Relaxed structures from a DFT study of the aqueous cleavage of the Si-O bond of Si(OSiH3)2(OH)-OSiH3 (a cluster model of SiO2) by water (helped by HF); 3 further explicit waters

They can include metastable forms and fragments. Learned potentials proposed many of the starting structures.

The reactants' complex (1 F, 19 H, 8 O and 4 Si atoms, singlet), relaxed in B3LYP-D4 in a continuum of water:
32
pbc="F F F"
O 1.323 -0.042 1.539
Si -0.175 0.395 1.139
O -0.858 1.136 2.401
Si -0.91 2.373 3.491
O -0.163 1.374 -0.168
Si -1.252 2.193 -1.121
O -1.121 -0.894 0.765
Si -2.423 -1.672 1.459
O 2.309 0.952 -1.733
F 1.572 -3.342 -1.185
O -0.383 -2.087 -1.7
O 0.428 -0.176 -3.363
O 2.959 -1.267 -0.182
H 1.929 -0.522 0.911
H 0.206 2.23 4.454
H -0.795 3.667 2.778
H -2.207 2.296 4.2
H -2.208 1.235 -1.72
H -1.983 3.175 -0.288
H -0.477 2.883 -2.172
H -3.582 -0.753 1.502
H -2.069 -2.107 2.829
H -2.718 -2.84 0.602
H -0.112 -1.361 -2.335
H 2.657 0.173 -1.244
H 0.695 -2.796 -1.414
H -0.676 -1.64 -0.878
H 1.637 1.317 -1.13
H 1.179 0.24 -2.868
H 0.818 -0.541 -4.172
H 3.842 -1.505 0.14
H 2.558 -2.095 -0.536

The products' complex (1 F, 19 H, 8 O and 4 Si atoms, singlet), relaxed in B3LYP-D4 in a continuum of water:
32
pbc="F F F"
O -0.886 1.284 -1.073
Si -0.096 -0.087 -1.459
O -1.154 -1.053 -2.209
Si -1.99 -2.471 -2.296
O 0.487 -0.802 -0.139
Si 1.074 -1.917 0.909
O -1.818 0.961 1.457
Si -2.856 -0.311 1.703
O 2.096 2.43 0.745
F 0.487 3.363 -0.723
O 1.217 0.214 -2.399
O 0.707 1.145 2.545
O 3.449 0.833 -0.838
H -1.563 1.168 0.521
H -1.719 -3.095 -3.61
H -1.555 -3.376 -1.206
H -3.437 -2.182 -2.164
H 1.191 -3.227 0.224
H 2.409 -1.484 1.379
H 0.146 -2.041 2.056
H -2.677 -0.736 3.109
H -4.263 0.102 1.479
H -2.532 -1.429 0.782
H 1.584 1.91 1.448
H 1.35 2.89 0.062
H -0.355 2.143 -0.968
H 1.116 0.703 -3.23
H 2.752 0.551 -1.473
H 0.654 1.652 3.37
H -0.223 1.071 2.223
H 3.765 0.015 -0.424
H 2.639 1.777 0.197

An intermediate (1 F, 19 H, 8 O and 4 Si atoms, singlet), relaxed in B3LYP-D4 in a continuum of water:
32
pbc="F F F"
O 0.643 -0.74 -1.232
Si 0.737 0.214 0.142
O 0.78 -0.514 1.629
Si 2.023 -0.912 2.636
O 2.437 0.429 0.02
Si 3.393 1.752 -0.083
O 0.378 1.823 0.027
Si -0.605 2.98 0.652
O -2.836 0.502 -1.799
F -2.215 -3.619 -1.439
O -1.192 -0.084 0.295
O -1.424 -1.709 -2.618
O -1.876 -2.528 1.026
H 1.501 -0.846 -1.669
H 1.411 -1.518 3.842
H 2.8 0.284 3.041
H 2.933 -1.902 2.009
H 3.171 2.497 -1.351
H 4.805 1.294 -0.051
H 3.178 2.687 1.051
H -0.851 2.734 2.094
H -1.904 3.014 -0.065
H 0.075 4.286 0.483
H -3.78 0.505 -1.574
H -2.676 1.344 -2.254
H -1.873 -2.774 -1.977
H -1.454 -1.011 0.581
H -1.772 0.16 -0.471
H -0.618 -1.39 -2.125
H -2.067 -0.974 -2.486
H -1.128 -2.952 1.474
H -1.994 -3.03 0.188

An intermediate (1 F, 19 H, 8 O and 4 Si atoms, singlet), relaxed in B3LYP-D4 in a continuum of water:
32
pbc="F F F"
O 1.547 -0.763 -0.589
Si 0.16 0.186 -0.767
O 0.243 1.709 -1.443
Si 0.01 2.275 -2.971
O -0.199 -0.584 -2.282
Si 0.533 -1.69 -3.229
O 0.452 0.905 0.854
Si 0.464 2.505 1.254
O 1.088 -2.909 1.171
F -2.7 0.419 1.676
O -1.605 -0.833 3.809
O 0.698 -0.842 2.694
O -1.347 -0.349 -0.153
H 0.611 -0.106 1.969
H 0.968 1.678 -3.933
H 0.242 3.739 -2.917
H -1.375 2.029 -3.441
H 0.639 -3.016 -2.562
H -0.289 -1.857 -4.456
H 1.898 -1.271 -3.646
H 0.592 2.554 2.734
H -0.792 3.196 0.873
H 1.62 3.227 0.668
H 1.222 -2.369 0.36
H 0.288 -3.432 1.003
H 2.132 -0.458 0.121
H -2.115 -0.339 3.127
H -1.629 -0.278 4.605
H 0.821 -1.719 2.187
H -0.205 -0.872 3.187
H -2.104 0.11 0.9
H -1.868 -0.845 -0.803
